Relaxed point defects in SrLu2O4 (Cmcm)

Each is one defect in a periodic cell, named by the atoms that it adds and removes. Nearby atoms may have rearranged, and its site needn't be the most stable one. Unless it was free, the lattice is the bulk crystal's, which may come from another functional.

F in place of one O atom (FLu40O79Sr20, charge +1), relaxed in r2SCAN:
140
Lattice="-11.5343 -5.4535 0 -6.591 0 10.9679 -9.8865 10.907 0" pbc="T T T"
O -14.826 -0.002 0
O -8.242 -0.004 0.003
O -4.939 -0.001 0.012
O -1.627 0.002 0.017
O -19.791 5.454 0.016
O -16.482 5.458 0.001
O -6.593 5.454 0.001
Lu -11.532 -3.955 0.645
Lu -16.474 1.452 0.791
Lu -13.179 1.459 0.794
Lu -9.888 1.459 0.794
Lu -6.594 1.458 0.79
Lu -3.298 1.451 0.788
Lu -18.121 6.901 0.788
Lu -14.824 6.906 0.792
Lu -11.526 6.895 0.78
Lu -8.237 6.894 0.777
O -13.157 -2.59 1.184
O -9.908 -2.59 1.183
O -6.595 -2.574 1.188
O -18.131 2.886 1.189
O -14.831 2.885 1.184
O -11.534 2.887 1.184
O -8.239 2.885 1.184
O -4.937 2.878 1.189
O -13.173 8.34 1.19
O -9.884 8.349 1.189
Sr -14.833 -1.232 2.742
Sr -11.534 -1.229 2.741
Sr -8.239 -1.232 2.743
Sr -4.953 -1.232 2.744
O -3.243 0.54 2.741
O -16.478 0.554 2.741
O -13.184 0.553 2.741
O -9.885 0.553 2.741
O -6.588 0.555 2.741
Sr -19.739 4.141 2.742
Sr -16.466 4.222 2.741
Sr -13.181 4.221 2.74
Sr -9.887 4.221 2.74
Sr -6.594 4.218 2.739
F -21.421 6.003 2.741
O -18.177 5.996 2.742
O -14.835 6.016 2.743
O -11.535 6.023 2.742
O -8.241 6.022 2.74
Sr -11.567 9.593 2.745
O -16.472 -2.576 4.295
O -13.158 -2.589 4.302
O -9.91 -2.589 4.303
O -21.42 2.893 4.294
O -18.134 2.886 4.292
O -14.833 2.885 4.297
O -11.536 2.889 4.298
O -8.24 2.885 4.298
O -16.484 8.334 4.296
O -13.175 8.339 4.295
Lu -14.831 -4.005 4.694
Lu -19.774 1.44 4.703
Lu -16.478 1.455 4.69
Lu -13.182 1.461 4.688
Lu -9.892 1.461 4.687
Lu -6.595 1.456 4.689
Lu -18.122 6.903 4.698
Lu -14.827 6.908 4.696
Lu -11.531 6.893 4.706
Lu -11.534 -3.955 4.839
O -18.126 0 5.478
O -14.827 -0.002 5.481
O -11.535 0 5.488
O -8.242 0.002 5.488
O -4.937 0.002 5.481
O -23.048 5.454 5.467
O -19.792 5.455 5.466
O -16.483 5.455 5.478
O -13.181 5.457 5.483
O -9.886 5.454 5.484
Lu -16.483 -1.448 6.264
Lu -13.2 -1.425 6.278
Lu -9.87 -1.425 6.279
Lu -21.418 3.99 6.282
Lu -18.122 3.999 6.274
Lu -14.828 4.003 6.27
Lu -11.536 3.998 6.277
Lu -8.241 4.001 6.27
Lu -16.473 9.455 6.27
Lu -13.179 9.452 6.276
O -14.823 -2.878 6.662
O -11.533 -2.88 6.687
O -19.77 2.569 6.667
O -16.48 2.574 6.662
O -13.184 2.571 6.666
O -9.886 2.57 6.666
O -6.59 2.572 6.664
O -18.131 8.03 6.665
O -14.825 8.029 6.666
O -11.533 8.024 6.67
Sr -16.469 -4.212 8.198
O -19.769 -0.557 8.226
O -16.473 -0.557 8.222
O -13.181 -0.554 8.23
O -9.886 -0.552 8.23
O -6.591 -0.545 8.223
Sr -21.422 1.235 8.23
Sr -18.124 1.241 8.222
Sr -14.83 1.25 8.223
Sr -11.536 1.248 8.232
Sr -8.246 1.246 8.207
O -24.715 4.902 8.226
O -21.422 4.908 8.227
O -18.127 4.898 8.222
O -14.83 4.896 8.223
O -11.531 4.894 8.229
Sr -19.763 6.69 8.249
Sr -16.475 6.686 8.216
Sr -13.181 6.685 8.227
Sr -23.074 6.696 8.254
O -18.125 -2.882 9.766
O -14.834 -2.879 9.789
O -23.072 2.575 9.785
O -19.775 2.57 9.782
O -16.479 2.569 9.782
O -13.183 2.57 9.785
O -9.881 2.574 9.789
O -21.417 8.032 9.79
O -18.128 8.027 9.783
O -14.829 8.025 9.78
Lu -19.792 -1.428 10.175
Lu -16.461 -1.428 10.172
Lu -13.181 -1.447 10.187
Lu -9.888 -1.447 10.183
Lu -24.715 3.998 10.176
Lu -21.419 4.001 10.18
Lu -18.127 3.996 10.175
Lu -14.834 3.999 10.175
Lu -11.543 4.002 10.182
Lu -16.477 9.445 10.168
O -18.124 -0.002 10.964
O -19.77 5.461 10.963
O -16.479 5.455 10.965

One interstitial O atom (Lu20O41Sr10, charge -2), loosely relaxed in r2SCAN:
71
Lattice="-8.2388 -5.4535 0 8.2388 -5.4535 0 0 0 10.9679" pbc="T T T"
O 0.01 -5.496 0.003
O 6.582 -5.501 0.001
Lu -0.019 -9.446 0.741
Lu -1.628 -3.991 0.746
Lu 1.625 -4.086 0.833
Lu 4.974 -4.092 0.829
Lu -4.944 -4.031 0.813
O -1.691 -8.007 1.194
O 1.594 -8.02 1.187
O -4.984 -6.049 1.154
O 3.303 -2.959 1.239
O -3.238 -2.561 1.187
O 0.044 -2.553 1.196
O 0.002 -10.338 2.734
Sr -0.035 -6.735 2.735
Sr -3.364 -6.609 2.74
O -1.646 -4.889 2.735
Sr -1.615 -1.278 2.735
Sr 3.297 -6.864 2.788
O 1.637 -5.01 2.789
O 4.955 -5.009 2.789
Sr 1.7 -1.166 2.773
O -4.917 -4.377 2.935
O -1.651 -8.059 4.296
O 0.002 -2.611 4.296
O 3.295 -2.582 4.31
O 1.609 -7.996 4.403
O -3.252 -2.537 4.405
Lu 0.007 -9.459 4.7
Lu -1.66 -4.008 4.7
Lu 1.652 -4.034 4.683
Lu 4.939 -4.027 4.678
Lu -4.943 -3.972 4.898
O -6.586 -5.481 5.502
O -3.301 -5.477 5.513
O -0.013 -5.455 5.504
O 6.605 -5.454 5.502
O 3.296 -5.448 5.532
Lu -4.943 -6.947 6.319
Lu -1.645 -6.929 6.257
Lu 1.634 -6.895 6.338
Lu 4.959 -6.893 6.337
Lu -0.003 -1.479 6.255
O -3.292 -8.359 6.675
O -0.009 -8.354 6.687
O -1.64 -2.901 6.688
O 1.644 -2.906 6.676
O 3.297 -8.264 6.795
Sr -1.639 -9.656 8.241
O -1.602 -6.046 8.176
Sr -0.01 -4.204 8.241
O -0.051 -0.597 8.171
Sr 1.628 -9.733 8.321
O -4.943 -6.06 8.254
O 1.64 -5.969 8.26
O 4.952 -5.968 8.261
Sr -3.281 -4.279 8.322
Sr 3.297 -4.201 8.294
O -3.279 -8.372 9.815
O -0.015 -8.314 9.753
O 3.296 -8.346 9.784
O -1.636 -2.87 9.753
O 1.632 -2.92 9.815
Lu -1.656 -6.897 10.162
Lu 1.653 -6.928 10.19
Lu 4.938 -6.93 10.19
Lu 0.006 -1.445 10.158
Lu -4.948 -6.972 10.298
O -6.865 -5.275 10.635
O -3.04 -5.289 10.673
O 3.296 -5.538 10.936

One interstitial O atom (Lu20O41Sr10, charge -1, atomic moments summing to 0.9 μB), loosely relaxed in r2SCAN:
71
Lattice="-8.2388 -5.4535 0 8.2388 -5.4535 0 0 0 10.9679" pbc="T T T"
Lu -4.943 -4.022 0.746
Lu -0.003 -9.442 0.754
Lu 1.616 -4.054 0.813
Lu 4.976 -4.055 0.813
Lu -1.644 -3.988 0.755
O -1.668 -8.005 1.194
O 1.634 -8.025 1.177
O 3.297 -2.858 1.2
O -3.281 -2.57 1.177
O 0.021 -2.551 1.194
O -4.955 -6.116 1.349
O -0.002 -10.344 2.733
Sr -0.016 -6.724 2.736
O -1.646 -4.891 2.734
Sr -1.634 -1.27 2.736
Sr 3.295 -6.798 2.759
O 1.639 -4.971 2.772
O 4.951 -4.97 2.772
Sr -3.294 -6.67 2.862
O -4.934 -4.547 2.859
Sr 1.639 -1.219 2.872
O -1.647 -8.069 4.312
O -0.002 -2.617 4.313
O 3.295 -2.605 4.331
O 1.632 -8.017 4.366
O -3.28 -2.562 4.366
Lu 0.004 -9.464 4.7
Lu 1.65 -4.051 4.704
Lu -1.656 -4.011 4.7
Lu 4.939 -4.048 4.703
Lu -4.944 -3.972 4.843
O -6.585 -5.492 5.483
O -3.303 -5.491 5.488
O -0.012 -5.474 5.49
O 3.295 -5.473 5.512
O 6.602 -5.473 5.49
Lu -4.944 -6.952 6.32
Lu -1.645 -6.934 6.273
Lu 1.633 -6.906 6.325
Lu 4.957 -6.905 6.325
Lu -0.005 -1.483 6.274
O -3.291 -8.364 6.685
O -0.002 -8.359 6.684
O -1.648 -2.906 6.685
O 1.641 -2.912 6.685
O 3.295 -8.308 6.753
Sr -1.643 -9.659 8.243
O -1.606 -6.036 8.189
O 1.644 -5.977 8.246
O 4.947 -5.977 8.246
Sr -0.005 -4.206 8.246
O -0.043 -0.582 8.188
Sr 1.634 -9.72 8.302
O -4.943 -6.057 8.257
Sr -3.284 -4.266 8.301
Sr 3.296 -4.2 8.294
O -3.3 -8.332 9.813
O -0.015 -8.311 9.765
O 3.295 -8.325 9.77
O -1.634 -2.859 9.766
O 1.652 -2.879 9.814
Lu -1.656 -6.889 10.166
Lu 1.648 -6.911 10.18
Lu 4.943 -6.912 10.179
Lu 0.008 -1.436 10.165
Lu -4.944 -6.908 10.28
O -6.767 -5.288 10.675
O -3.123 -5.292 10.684
O 3.295 -5.501 10.944
O 0.001 -5.47 10.966
O 6.589 -5.471 10.966

O in place of one Sr atom (Lu20O41Sr9, charge -2), loosely relaxed in r2SCAN:
70
Lattice="-8.2388 -5.4535 0 8.2388 -5.4535 0 0 0 10.9679" pbc="T T T"
Lu 1.572 -4.031 0.71
Lu -4.935 -4.058 0.8
Lu -1.649 -4.043 0.774
Lu 4.885 -4.044 0.8
Lu -0.017 -9.394 0.891
O -1.735 -8.106 1.132
O 1.703 -8.111 1.134
O 3.306 -2.555 1.117
O -3.324 -2.597 1.154
O -0.014 -2.593 1.159
O -0.003 -10.461 2.742
Sr -3.069 -6.712 2.739
Sr 3.023 -6.695 2.739
O -4.932 -4.978 2.74
O 4.948 -4.973 2.74
O -1.816 -4.724 2.74
O 2.265 -4.308 2.736
Sr -1.71 -1.321 2.739
Sr 1.702 -1.338 2.739
O 1.032 -5.201 2.751
O -1.733 -8.105 4.347
O 1.707 -8.111 4.346
O -3.321 -2.596 4.325
O -0.012 -2.59 4.32
O 3.309 -2.554 4.363
Lu -0.014 -9.391 4.59
Lu -4.931 -4.058 4.679
Lu -1.643 -4.042 4.705
Lu 4.889 -4.044 4.679
Lu 1.577 -4.029 4.765
O -6.6 -5.483 5.5
O -3.281 -5.485 5.522
O 3.228 -5.492 5.49
O 6.564 -5.483 5.494
O -0.032 -5.417 5.685
Lu -1.663 -6.952 6.263
Lu 1.625 -6.959 6.26
Lu -4.955 -6.935 6.28
Lu 4.926 -6.942 6.268
Lu -0.023 -1.431 6.261
O -3.331 -8.389 6.698
O -0.018 -8.379 6.654
O 3.297 -8.381 6.689
O -1.667 -2.88 6.685
O 1.625 -2.904 6.681
Sr -1.673 -9.692 8.223
Sr 1.633 -9.689 8.222
O -1.699 -6.08 8.224
O 1.657 -6.078 8.224
O -4.961 -6.011 8.224
O 4.916 -6.026 8.223
Sr -0.03 -4.286 8.225
Sr 3.267 -4.25 8.226
Sr -3.3 -4.244 8.225
O -0.015 -0.565 8.224
O -3.331 -8.39 9.748
O -0.02 -8.379 9.795
O 3.294 -8.381 9.757
O -1.669 -2.88 9.762
O 1.624 -2.903 9.767
Lu -1.666 -6.952 10.186
Lu 1.624 -6.958 10.188
Lu -4.955 -6.935 10.168
Lu 4.922 -6.943 10.178
Lu -0.027 -1.431 10.187
O -0.032 -5.419 10.768
O -6.601 -5.486 10.95
O -3.283 -5.486 10.927
O 3.228 -5.493 10.958
O 6.562 -5.485 10.955

Lu in place of one O atom (Lu21O39Sr10, charge -1), loosely relaxed in r2SCAN:
70
Lattice="-8.2388 -5.4535 0 8.2388 -5.4535 0 0 0 10.9679" pbc="T T T"
O -6.662 -5.483 0.173
O 6.63 -5.458 0.158
O -3.482 -5.453 0.287
O 3.457 -5.415 0.281
Lu -0.005 -9.447 0.734
O -1.609 -7.833 0.822
Lu -1.696 -4.041 0.83
Lu 1.666 -4.032 0.847
Lu 4.981 -3.983 0.829
O 1.625 -7.873 0.933
Lu -4.982 -3.998 0.851
O -0.019 -2.593 1.232
O -3.303 -2.544 1.234
O 3.278 -2.54 1.238
Sr 0.007 -6.686 2.659
Sr -3.308 -6.627 2.683
Sr 3.318 -6.618 2.709
Sr -1.634 -1.193 2.734
Sr 1.631 -1.194 2.747
O -0.001 -10.25 2.761
O -1.64 -4.883 2.797
O 1.646 -4.877 2.808
O -4.979 -4.847 2.827
O 4.985 -4.827 2.816
O -1.641 -7.936 4.275
O 1.662 -7.94 4.291
O -3.292 -2.481 4.32
O 0.012 -2.49 4.302
O 3.317 -2.477 4.334
Lu 0.013 -9.383 4.705
Lu -4.929 -3.93 4.729
Lu -1.633 -3.94 4.701
Lu 1.657 -3.94 4.71
Lu 4.955 -3.926 4.727
O 0.018 -5.356 5.538
O -6.562 -5.363 5.579
O -3.277 -5.359 5.562
O 3.292 -5.356 5.567
O 6.596 -5.355 5.57
Lu -1.61 -6.839 6.24
Lu 0.011 -1.377 6.244
Lu -4.897 -6.84 6.294
Lu 1.634 -6.845 6.256
Lu 4.932 -6.828 6.276
O -1.646 -2.792 6.649
O -3.248 -8.272 6.699
O 0.009 -8.283 6.663
O 3.28 -8.266 6.687
O 1.679 -2.798 6.666
Sr 3.232 -4.158 8.136
Sr -3.23 -4.101 8.12
Sr -1.662 -9.74 8.186
Sr 1.709 -9.748 8.175
O -1.515 -5.977 8.239
Sr 0.002 -4.03 8.162
O 4.784 -6.093 8.326
O 1.523 -6.03 8.288
O 0.022 -0.658 8.261
O -4.695 -6.118 8.371
O 0.054 -8.816 9.616
O 4.691 -3.217 9.748
O -4.74 -3.223 9.75
O -1.609 -2.985 9.782
O 1.566 -2.973 9.801
Lu -2.638 -6.837 9.886
Lu -0.054 -6.768 9.925
Lu 2.503 -6.879 10.032
Lu -5.274 -6.922 10.327
Lu 5.2 -6.907 10.3
Lu -0.041 -1.463 10.274
